Relaxed structures from a DFT study of Al on Rh's site at the 1/2⟨110⟩ edge dislocation in Rh (Fm-3m)

They can include metastable forms and reference structures, such as a clean host or a free molecule. Learned potentials proposed many of the starting structures, and made any amorphous part.

The defect in the dipole's cell (AlRh743), relaxed in PBEsol with the first 502 atoms held:
744
Lattice="41.6992 0 0 0.0692 26.1953 2.3156 0 0 9.2623" pbc="T T T"
Rh 16.78 1.034 0.742
Rh 36.153 1.019 0.745
Rh 14 1.176 0.719
Rh 11.214 1.309 0.691
Rh 22.491 7.32 0.716
Rh 25.157 7.276 0.715
Rh 27.825 7.275 0.715
Rh 30.493 7.317 0.715
Rh 19.832 7.403 0.717
Rh 33.156 7.396 0.716
Rh 17.188 7.516 0.725
Rh 35.806 7.503 0.72
Rh 38.43 7.634 0.739
Rh 25.084 0.738 0.801
Rh 27.861 0.737 0.801
Rh 22.314 0.795 0.788
Rh 30.628 0.792 0.788
Rh 19.55 0.901 0.766
Rh 33.389 0.894 0.767
Rh 14.578 7.658 0.751
Rh 12.017 7.824 0.811
Rh 41.007 7.792 0.788
Rh 1.848 7.905 0.868
Rh 4.384 7.889 0.949
Rh 9.481 7.899 0.9
Rh 6.939 7.875 0.963
Rh 7.033 3.547 1.344
Rh 12.718 3.399 1.441
Rh 1.308 3.503 1.411
Rh 9.903 3.521 1.391
Rh 4.162 3.551 1.354
Rh 23.942 16.073 1.432
Rh 26.51 16.068 1.42
Rh 29.078 16.066 1.433
Rh 23.738 2.932 1.529
Rh 26.478 2.904 1.532
Rh 29.216 2.93 1.529
Rh 20.998 3.008 1.517
Rh 31.953 3.004 1.519
Rh 18.252 3.119 1.499
Rh 34.696 3.109 1.502
Rh 37.447 3.234 1.481
Rh 15.493 3.253 1.474
Rh 40.213 3.371 1.452
Rh 21.224 9.548 1.485
Rh 23.859 9.484 1.477
Rh 26.498 9.463 1.474
Rh 29.138 9.481 1.477
Rh 31.776 9.541 1.483
Rh 18.597 9.649 1.496
Rh 34.407 9.638 1.492
Rh 15.987 9.783 1.515
Rh 37.022 9.764 1.509
Rh 13.395 9.936 1.548
Rh 21.361 16.123 1.467
Rh 31.661 16.115 1.47
Rh 34.248 16.243 1.51
Rh 18.775 16.253 1.508
Rh 16.181 16.405 1.539
Rh 10.809 10.058 1.59
Rh 13.569 16.535 1.557
Rh 5.607 5.671 1.94
Rh 2.731 5.662 2.002
Rh 8.459 5.662 1.965
Rh 11.401 5.601 2.108
Rh 25.235 18.293 2.093
Rh 27.79 18.286 2.097
Rh 16.992 5.339 2.244
Rh 35.967 5.327 2.25
Rh 14.24 5.472 2.208
Rh 38.702 5.452 2.223
Rh 41.498 5.583 2.156
Rh 22.575 11.704 2.241
Rh 25.194 11.664 2.229
Rh 27.812 11.662 2.229
Rh 30.432 11.698 2.241
Rh 22.695 18.273 2.163
Rh 30.329 18.262 2.172
Rh 20.159 18.365 2.249
Rh 22.426 5.138 2.272
Rh 25.132 5.09 2.277
Rh 27.836 5.09 2.277
Rh 30.541 5.136 2.273
Rh 19.714 5.225 2.262
Rh 33.25 5.219 2.264
Rh 19.958 11.789 2.258
Rh 33.052 11.78 2.257
Rh 17.351 11.916 2.278
Rh 35.662 11.901 2.276
Rh 14.754 12.065 2.305
Rh 12.157 12.201 2.336
Rh 32.866 18.359 2.256
Rh 17.592 18.531 2.305
Rh 14.976 18.669 2.328
Rh 18.145 25.012 2.33
Rh 34.92 25 2.33
Rh 15.367 25.154 2.306
Rh 12.598 25.284 2.283
Rh 23.721 24.787 2.385
Rh 26.539 24.764 2.396
Rh 29.353 24.784 2.384
Rh 20.931 24.876 2.357
Rh 32.139 24.871 2.355
Rh 15.391 1.105 3.046
Rh 37.538 1.086 3.05
Rh 12.607 1.247 3.021
Rh 9.82 1.358 2.991
Rh 23.824 7.293 3.031
Rh 26.491 7.27 3.03
Rh 29.16 7.291 3.031
Rh 21.16 7.357 3.032
Rh 31.826 7.352 3.031
Rh 34.484 7.447 3.033
Rh 18.507 7.456 3.035
Rh 15.878 7.583 3.05
Rh 37.122 7.566 3.042
Rh 21.312 13.932 3.018
Rh 23.912 13.874 2.99
Rh 26.507 13.86 2.98
Rh 29.102 13.869 2.991
Rh 31.704 13.924 3.019
Rh 34.305 14.039 3.05
Rh 26.473 0.73 3.118
Rh 20.932 0.843 3.093
Rh 23.698 0.76 3.112
Rh 29.246 0.758 3.112
Rh 32.009 0.839 3.093
Rh 18.166 0.966 3.069
Rh 34.77 0.955 3.071
Rh 13.291 7.742 3.093
Rh 39.725 7.71 3.074
Rh 0.58 7.864 3.14
Rh 18.713 14.05 3.051
Rh 16.117 14.2 3.079
Rh 13.514 14.338 3.102
Rh 16.527 20.783 3.133
Rh 13.798 20.905 3.111
Rh 3.115 7.908 3.229
Rh 10.748 7.88 3.169
Rh 19.302 20.645 3.183
Rh 33.753 20.635 3.176
Rh 5.66 7.875 3.282
Rh 8.213 7.888 3.255
Rh 22.202 20.537 3.324
Rh 30.872 20.53 3.307
Rh 25.11 20.503 3.421
Rh 27.954 20.499 3.417
Rh 2.727 3.541 3.696
Rh 5.598 3.55 3.658
Rh 8.47 3.543 3.677
Rh 11.318 3.47 3.736
Rh 25.227 16.07 3.738
Rh 27.792 16.065 3.739
Rh 25.108 2.911 3.847
Rh 27.847 2.91 3.847
Rh 22.369 2.965 3.84
Rh 30.584 2.962 3.841
Rh 19.627 3.06 3.824
Rh 33.324 3.054 3.827
Rh 16.875 3.184 3.803
Rh 36.07 3.17 3.808
Rh 14.108 3.325 3.774
Rh 38.828 3.302 3.783
Rh 41.604 3.441 3.75
Rh 22.541 9.511 3.796
Rh 25.179 9.468 3.791
Rh 27.818 9.467 3.79
Rh 30.457 9.506 3.795
Rh 19.909 9.594 3.805
Rh 33.093 9.586 3.803
Rh 17.29 9.713 3.82
Rh 35.717 9.698 3.815
Rh 38.323 9.835 3.837
Rh 14.689 9.859 3.846
Rh 22.653 16.088 3.763
Rh 30.368 16.08 3.765
Rh 20.069 16.18 3.804
Rh 32.954 16.171 3.806
Rh 17.48 16.331 3.841
Rh 12.102 10.006 3.884
Rh 9.517 10.087 3.924
Rh 14.877 16.474 3.865
Rh 20.824 22.717 3.941
Rh 32.239 22.713 3.938
Rh 18.038 22.864 3.904
Rh 15.274 23.003 3.876
Rh 23.664 22.631 3.999
Rh 26.537 22.621 4.026
Rh 29.408 22.625 3.994
Rh 9.921 5.642 4.338
Rh 4.181 5.672 4.271
Rh 7.027 5.668 4.258
Rh 1.252 5.631 4.398
Rh 23.962 18.278 4.437
Rh 26.513 18.297 4.4
Rh 29.061 18.266 4.444
Rh 15.623 5.404 4.545
Rh 12.839 5.542 4.488
Rh 40.089 5.519 4.515
Rh 26.503 11.659 4.543
Rh 21.428 18.301 4.524
Rh 31.596 18.293 4.532
Rh 23.779 5.109 4.591
Rh 26.484 5.084 4.593
Rh 29.188 5.107 4.591
Rh 21.071 5.178 4.583
Rh 31.895 5.173 4.585
Rh 18.355 5.279 4.57
Rh 34.607 5.27 4.573
Rh 37.33 5.388 4.554
Rh 21.266 11.741 4.565
Rh 23.885 11.679 4.55
Rh 29.122 11.675 4.55
Rh 31.743 11.733 4.564
Rh 18.653 11.848 4.583
Rh 34.359 11.836 4.581
Rh 16.052 11.989 4.606
Rh 13.456 12.138 4.636
Rh 18.882 18.449 4.597
Rh 16.289 18.604 4.635
Rh 16.755 25.083 4.633
Rh 13.981 25.221 4.61
Rh 22.324 24.823 4.688
Rh 25.126 24.769 4.709
Rh 27.951 24.767 4.708
Rh 30.748 24.82 4.686
Rh 19.538 24.941 4.658
Rh 33.53 24.933 4.658
Rh 11.214 1.309 5.322
Rh 22.491 7.32 5.347
Rh 25.157 7.276 5.346
Rh 27.825 7.275 5.346
Rh 30.493 7.317 5.347
Rh 19.832 7.403 5.348
Rh 33.156 7.396 5.347
Rh 22.613 13.896 5.318
Rh 25.21 13.864 5.298
Rh 27.803 13.86 5.298
Rh 30.403 13.889 5.319
Rh 20.012 13.984 5.35
Rh 25.084 0.738 5.432
Rh 27.861 0.737 5.432
Rh 22.314 0.795 5.419
Rh 30.628 0.792 5.419
Rh 19.55 0.901 5.397
Rh 33.389 0.894 5.398
Rh 16.78 1.034 5.373
Rh 36.153 1.019 5.376
Rh 14 1.176 5.35
Rh 17.188 7.516 5.356
Rh 35.806 7.503 5.351
Rh 38.43 7.634 5.37
Rh 14.578 7.658 5.382
Rh 12.017 7.824 5.443
Rh 41.007 7.792 5.419
Rh 33.005 13.975 5.351
Rh 17.415 14.124 5.381
Rh 14.817 14.272 5.407
Rh 15.16 20.847 5.436
Rh 1.848 7.905 5.5
Rh 9.481 7.899 5.531
Rh 32.336 20.574 5.542
Rh 17.906 20.715 5.468
Rh 4.384 7.889 5.58
Rh 6.939 7.875 5.594
Rh 20.728 20.582 5.555
Rh 23.672 20.511 5.707
Rh 26.531 20.5 5.743
Rh 29.397 20.505 5.696
Rh 1.308 3.503 6.042
Rh 7.033 3.547 5.975
Rh 9.903 3.521 6.022
Rh 4.162 3.551 5.985
Rh 20.998 3.008 6.148
Rh 18.252 3.119 6.13
Rh 34.696 3.109 6.133
Rh 37.447 3.234 6.112
Rh 15.493 3.252 6.105
Rh 12.718 3.399 6.072
Rh 40.213 3.371 6.083
Rh 21.224 9.548 6.116
Rh 23.859 9.484 6.108
Rh 26.498 9.463 6.105
Rh 29.138 9.481 6.108
Rh 31.776 9.541 6.114
Rh 18.597 9.649 6.127
Rh 34.407 9.638 6.123
Rh 15.987 9.783 6.147
Rh 37.022 9.764 6.14
Rh 21.361 16.123 6.098
Rh 23.942 16.073 6.063
Rh 26.51 16.068 6.051
Rh 29.078 16.066 6.064
Rh 31.661 16.115 6.101
Rh 34.248 16.243 6.141
Rh 18.775 16.253 6.139
Rh 23.738 2.932 6.16
Rh 26.478 2.904 6.163
Rh 29.216 2.93 6.161
Rh 31.953 3.004 6.15
Rh 13.395 9.936 6.179
Rh 10.809 10.058 6.221
Rh 16.181 16.405 6.17
Rh 13.569 16.535 6.188
Rh 19.427 22.79 6.237
Rh 33.633 22.782 6.235
Rh 16.654 22.935 6.205
Rh 13.897 23.066 6.181
Rh 25.101 22.624 6.336
Rh 27.972 22.62 6.333
Rh 22.235 22.659 6.284
Rh 30.832 22.655 6.279
Rh 2.731 5.662 6.633
Rh 5.607 5.671 6.571
Rh 8.459 5.662 6.597
Rh 11.401 5.601 6.739
Rh 25.235 18.293 6.724
Rh 27.79 18.286 6.728
Rh 14.24 5.472 6.839
Rh 41.498 5.583 6.787
Rh 22.695 18.273 6.794
Rh 30.329 18.262 6.803
Rh 22.426 5.138 6.903
Rh 25.132 5.09 6.908
Rh 27.836 5.09 6.908
Rh 30.541 5.136 6.904
Rh 19.714 5.225 6.893
Rh 33.25 5.219 6.895
Rh 16.992 5.339 6.875
Rh 35.967 5.327 6.881
Rh 38.702 5.452 6.854
Rh 22.575 11.704 6.872
Rh 25.194 11.664 6.86
Rh 27.812 11.662 6.861
Rh 30.432 11.698 6.872
Rh 19.958 11.789 6.889
Rh 33.052 11.78 6.888
Rh 17.351 11.916 6.909
Rh 35.662 11.901 6.907
Rh 14.754 12.065 6.936
Rh 20.159 18.365 6.88
Rh 32.866 18.359 6.887
Rh 17.592 18.531 6.936
Rh 15.367 25.154 6.937
Rh 12.598 25.284 6.914
Rh 12.157 12.201 6.967
Rh 14.976 18.669 6.959
Rh 23.721 24.787 7.016
Rh 26.539 24.764 7.027
Rh 29.353 24.784 7.015
Rh 20.931 24.876 6.988
Rh 32.139 24.871 6.986
Rh 18.145 25.012 6.961
Rh 34.92 25 6.961
Rh 9.82 1.358 7.622
Rh 21.312 13.932 7.649
Rh 23.912 13.874 7.621
Rh 26.507 13.86 7.611
Rh 29.102 13.869 7.622
Rh 31.704 13.924 7.65
Rh 26.473 0.73 7.749
Rh 20.932 0.843 7.724
Rh 23.698 0.76 7.743
Rh 29.246 0.758 7.742
Rh 32.009 0.839 7.724
Rh 18.166 0.966 7.7
Rh 34.77 0.955 7.702
Rh 15.391 1.105 7.677
Rh 37.538 1.086 7.681
Rh 12.607 1.247 7.652
Rh 23.824 7.293 7.662
Rh 26.491 7.27 7.661
Rh 29.16 7.291 7.662
Rh 21.16 7.357 7.663
Rh 31.826 7.352 7.662
Rh 34.484 7.447 7.663
Rh 18.507 7.456 7.666
Rh 15.878 7.583 7.681
Rh 37.122 7.566 7.673
Rh 13.291 7.742 7.723
Rh 39.725 7.71 7.705
Rh 34.305 14.039 7.682
Rh 18.713 14.05 7.682
Rh 16.117 14.2 7.711
Rh 13.514 14.338 7.733
Rh 13.798 20.905 7.742
Rh 0.58 7.864 7.771
Rh 10.748 7.88 7.8
Rh 19.302 20.645 7.814
Rh 33.753 20.635 7.808
Rh 16.527 20.783 7.764
Rh 3.115 7.909 7.86
Rh 5.66 7.875 7.913
Rh 8.213 7.888 7.885
Rh 30.872 20.53 7.938
Rh 22.202 20.537 7.955
Rh 27.955 20.499 8.048
Rh 25.11 20.503 8.052
Rh 2.727 3.541 8.327
Rh 5.598 3.55 8.288
Rh 8.47 3.543 8.308
Rh 16.874 3.183 8.434
Rh 36.07 3.17 8.439
Rh 14.108 3.325 8.405
Rh 38.828 3.302 8.414
Rh 41.604 3.441 8.381
Rh 11.318 3.469 8.366
Rh 22.541 9.511 8.427
Rh 25.179 9.468 8.421
Rh 27.818 9.467 8.421
Rh 30.457 9.506 8.426
Rh 19.909 9.594 8.436
Rh 33.093 9.586 8.434
Rh 35.717 9.698 8.446
Rh 22.653 16.088 8.394
Rh 25.227 16.07 8.369
Rh 27.792 16.065 8.37
Rh 30.368 16.08 8.396
Rh 20.069 16.18 8.434
Rh 32.954 16.171 8.437
Rh 25.108 2.911 8.478
Rh 27.847 2.91 8.478
Rh 22.369 2.965 8.471
Rh 30.584 2.962 8.472
Rh 19.627 3.06 8.455
Rh 33.324 3.054 8.457
Rh 17.29 9.713 8.451
Rh 38.323 9.835 8.468
Rh 14.689 9.859 8.477
Rh 12.102 10.006 8.515
Rh 17.48 16.331 8.471
Rh 14.877 16.474 8.496
Rh 18.038 22.864 8.535
Rh 15.274 23.003 8.507
Rh 9.517 10.087 8.555
Rh 23.664 22.631 8.631
Rh 29.408 22.625 8.625
Rh 20.824 22.717 8.572
Rh 32.239 22.713 8.569
Rh 26.537 22.621 8.657
Rh 4.181 5.672 8.902
Rh 7.027 5.668 8.889
Rh 1.251 5.631 9.029
Rh 9.921 5.642 8.969
Rh 26.513 18.297 9.031
Rh 12.839 5.542 9.119
Rh 40.089 5.519 9.145
Rh 23.962 18.278 9.068
Rh 29.061 18.266 9.075
Rh 23.779 5.109 9.221
Rh 26.484 5.084 9.224
Rh 29.188 5.107 9.222
Rh 21.071 5.178 9.214
Rh 31.895 5.173 9.216
Rh 18.355 5.279 9.201
Rh 34.607 5.27 9.204
Rh 15.623 5.404 9.176
Rh 37.33 5.388 9.185
Rh 21.266 11.741 9.196
Rh 23.885 11.679 9.181
Rh 26.503 11.659 9.174
Rh 29.122 11.675 9.181
Rh 31.743 11.733 9.195
Rh 18.653 11.848 9.214
Rh 34.359 11.836 9.212
Rh 16.052 11.989 9.237
Rh 21.428 18.301 9.155
Rh 31.596 18.293 9.163
Rh 18.882 18.449 9.228
Rh 13.981 25.221 9.241
Rh 13.456 12.138 9.266
Rh 16.289 18.604 9.266
Rh 22.324 24.823 9.319
Rh 25.126 24.769 9.34
Rh 27.95 24.767 9.339
Rh 30.748 24.82 9.317
Rh 19.538 24.941 9.289
Rh 33.53 24.933 9.288
Rh 16.755 25.083 9.264
Rh 22.613 13.896 9.949
Rh 25.21 13.864 9.928
Rh 27.803 13.861 9.929
Rh 30.403 13.889 9.95
Rh 20.012 13.984 9.981
Rh 33.005 13.975 9.982
Rh 17.415 14.124 10.012
Rh 14.817 14.272 10.038
Rh 17.906 20.715 10.099
Rh 15.16 20.847 10.066
Rh 20.728 20.582 10.186
Rh 32.336 20.574 10.173
Rh 23.673 20.511 10.338
Rh 29.397 20.505 10.327
Rh 26.531 20.5 10.374
Rh 16.654 22.935 10.836
Rh 13.897 23.066 10.812
Rh 22.235 22.659 10.915
Rh 30.833 22.655 10.91
Rh 19.427 22.79 10.867
Rh 33.633 22.782 10.866
Rh 25.101 22.624 10.966
Rh 27.972 22.619 10.964
Rh 38.925 1.153 0.724
Rh 0.006 1.285 0.7
Rh 2.791 1.38 0.671
Rh 5.601 1.407 0.656
Rh 8.422 1.389 0.664
Rh 39.621 9.911 1.538
Rh 36.844 16.389 1.539
Rh 0.509 10.043 1.577
Rh 3.093 10.104 1.612
Rh 5.663 10.102 1.631
Rh 8.229 10.101 1.623
Rh 39.458 16.518 1.559
Rh 0.387 16.617 1.571
Rh 10.941 16.632 1.567
Rh 3.025 16.687 1.577
Rh 5.666 16.706 1.581
Rh 8.303 16.691 1.576
Rh 7.062 25.435 2.25
Rh 38.263 12.042 2.299
Rh 40.863 12.184 2.33
Rh 35.437 18.518 2.308
Rh 38.055 18.652 2.328
Rh 1.67 18.843 2.342
Rh 12.33 18.779 2.334
Rh 40.708 18.76 2.333
Rh 4.331 18.891 2.341
Rh 6.999 18.895 2.333
Rh 9.671 18.857 2.333
Rh 37.693 25.135 2.309
Rh 40.459 25.261 2.287
Rh 1.519 25.37 2.266
Rh 4.287 25.432 2.251
Rh 9.834 25.385 2.261
Rh 1.766 12.27 2.359
Rh 4.365 12.305 2.383
Rh 6.958 12.312 2.388
Rh 9.556 12.28 2.368
Rh 40.314 1.221 3.028
Rh 1.398 1.339 3.001
Rh 4.191 1.401 2.977
Rh 7.014 1.404 2.973
Rh 36.903 14.182 3.077
Rh 39.505 14.318 3.098
Rh 0.418 14.416 3.114
Rh 10.901 14.439 3.119
Rh 3.044 14.491 3.134
Rh 5.667 14.502 3.137
Rh 8.283 14.495 3.134
Rh 36.52 20.767 3.131
Rh 39.247 20.884 3.113
Rh 0.265 20.983 3.102
Rh 11.084 21.004 3.097
Rh 2.968 21.058 3.09
Rh 5.666 21.082 3.091
Rh 8.374 21.065 3.093
Rh 35.545 16.318 3.842
Rh 1.569 23.199 3.843
Rh 9.782 23.214 3.841
Rh 4.302 23.256 3.835
Rh 7.041 23.261 3.836
Rh 40.914 9.982 3.872
Rh 1.802 10.083 3.912
Rh 4.379 10.105 3.942
Rh 6.946 10.1 3.945
Rh 38.148 16.454 3.865
Rh 12.256 16.589 3.878
Rh 40.771 16.572 3.878
Rh 1.708 16.656 3.889
Rh 4.343 16.703 3.894
Rh 6.983 16.705 3.891
Rh 9.624 16.665 3.886
Rh 35.018 22.852 3.903
Rh 37.778 22.985 3.877
Rh 12.524 23.124 3.856
Rh 40.528 23.102 3.858
Rh 36.963 11.97 4.603
Rh 39.561 12.114 4.629
Rh 34.147 18.441 4.602
Rh 36.748 18.588 4.638
Rh 13.653 18.728 4.647
Rh 39.371 18.71 4.649
Rh 36.308 25.068 4.634
Rh 39.076 25.2 4.613
Rh 0.14 25.321 4.591
Rh 11.216 25.34 4.586
Rh 2.901 25.404 4.572
Rh 5.673 25.442 4.563
Rh 8.45 25.417 4.568
Rh 0.463 12.232 4.661
Rh 10.856 12.248 4.668
Rh 3.066 12.299 4.689
Rh 5.662 12.307 4.704
Rh 8.257 12.299 4.696
Rh 0.339 18.806 4.651
Rh 10.995 18.823 4.65
Al 3.001 18.879 4.652
Rh 5.664 18.9 4.651
Rh 8.343 18.882 4.651
Rh 0.005 1.285 5.331
Rh 2.791 1.378 5.304
Rh 5.602 1.407 5.287
Rh 8.42 1.387 5.295
Rh 38.927 1.151 5.354
Rh 35.604 14.11 5.38
Rh 38.204 14.253 5.404
Rh 12.209 14.394 5.426
Rh 40.815 14.378 5.422
Rh 1.734 14.463 5.44
Rh 9.59 14.474 5.443
Rh 37.884 20.83 5.436
Rh 40.606 20.938 5.42
Rh 1.617 21.023 5.408
Rh 9.73 21.041 5.41
Rh 12.44 20.958 5.419
Rh 4.318 21.076 5.403
Rh 7.022 21.081 5.406
Rh 4.353 14.505 5.451
Rh 6.97 14.509 5.453
Rh 35.145 20.702 5.464
Rh 2.935 23.233 6.15
Rh 39.62 9.909 6.169
Rh 0.509 10.042 6.208
Rh 3.093 10.102 6.245
Rh 36.844 16.388 6.171
Rh 39.459 16.52 6.187
Rh 0.393 16.621 6.196
Rh 10.941 16.632 6.199
Rh 3.025 16.683 6.204
Rh 5.661 16.71 6.205
Rh 8.303 16.693 6.204
Rh 36.4 22.92 6.205
Rh 39.15 23.046 6.183
Rh 0.19 23.162 6.167
Rh 8.416 23.245 6.153
Rh 11.153 23.174 6.163
Rh 5.681 23.275 6.151
Rh 5.663 10.102 6.262
Rh 8.23 10.098 6.254
Rh 38.263 12.042 6.93
Rh 35.437 18.518 6.939
Rh 37.693 25.135 6.94
Rh 40.462 25.258 6.916
Rh 1.521 25.369 6.897
Rh 4.284 25.431 6.882
Rh 7.059 25.432 6.879
Rh 9.834 25.385 6.892
Rh 40.862 12.181 6.959
Rh 1.764 12.271 6.991
Rh 4.366 12.306 7.014
Rh 6.959 12.308 7.017
Rh 9.556 12.28 6.999
Rh 38.055 18.652 6.963
Rh 1.67 18.844 6.961
Rh 12.33 18.779 6.965
Rh 40.707 18.764 6.97
Rh 4.331 18.891 6.961
Rh 6.998 18.898 6.97
Rh 9.671 18.858 6.969
Rh 1.398 1.339 7.632
Rh 4.191 1.401 7.607
Rh 7.014 1.403 7.604
Rh 40.314 1.221 7.659
Rh 36.903 14.182 7.708
Rh 39.507 14.319 7.729
Rh 0.424 14.428 7.747
Rh 39.247 20.886 7.74
Rh 0.26 20.986 7.725
Rh 11.085 21.004 7.729
Rh 2.967 21.052 7.718
Rh 5.672 21.086 7.716
Rh 8.375 21.067 7.72
Rh 10.9 14.44 7.75
Rh 3.044 14.482 7.769
Rh 5.661 14.513 7.77
Rh 8.281 14.496 7.764
Rh 36.519 20.767 7.763
Rh 40.914 9.982 8.503
Rh 1.802 10.083 8.544
Rh 35.544 16.317 8.473
Rh 38.148 16.456 8.497
Rh 12.257 16.588 8.509
Rh 40.771 16.572 8.508
Rh 1.708 16.658 8.52
Rh 4.344 16.703 8.525
Rh 6.984 16.704 8.521
Rh 9.623 16.666 8.518
Rh 35.018 22.852 8.534
Rh 37.778 22.985 8.509
Rh 12.524 23.124 8.487
Rh 40.524 23.103 8.491
Rh 1.566 23.197 8.468
Rh 9.783 23.215 8.473
Rh 4.305 23.255 8.46
Rh 7.045 23.262 8.468
Rh 4.38 10.105 8.573
Rh 6.945 10.1 8.577
Rh 36.964 11.97 9.233
Rh 34.145 18.441 9.233
Rh 39.076 25.2 9.245
Rh 0.139 25.319 9.223
Rh 11.216 25.34 9.218
Rh 2.902 25.401 9.206
Rh 5.674 25.44 9.196
Rh 8.45 25.417 9.2
Rh 39.562 12.114 9.26
Rh 0.463 12.234 9.29
Rh 10.856 12.248 9.299
Rh 3.066 12.301 9.317
Rh 5.663 12.31 9.333
Rh 8.256 12.299 9.326
Rh 36.74 18.588 9.269
Rh 13.656 18.728 9.279
Rh 39.373 18.71 9.281
Rh 0.324 18.807 9.282
Rh 11.003 18.823 9.282
Rh 3 18.873 9.282
Rh 5.679 18.9 9.282
Rh 8.341 18.882 9.282
Rh 36.308 25.068 9.266
Rh 35.604 14.11 10.011
Rh 38.204 14.252 10.035
Rh 1.616 21.022 10.038
Rh 9.73 21.04 10.041
Rh 4.318 21.074 10.033
Rh 7.023 21.082 10.038
Rh 12.209 14.394 10.057
Rh 40.812 14.378 10.053
Rh 1.732 14.465 10.076
Rh 4.355 14.506 10.088
Rh 6.973 14.508 10.083
Rh 9.591 14.473 10.074
Rh 35.145 20.702 10.096
Rh 37.885 20.829 10.066
Rh 40.604 20.939 10.053
Rh 12.441 20.958 10.05
Rh 36.4 22.92 10.836
Rh 39.153 23.046 10.814
Rh 0.2 23.153 10.796
Rh 2.935 23.241 10.776
Rh 8.413 23.244 10.785
Rh 11.152 23.174 10.794
Rh 5.671 23.265 10.781
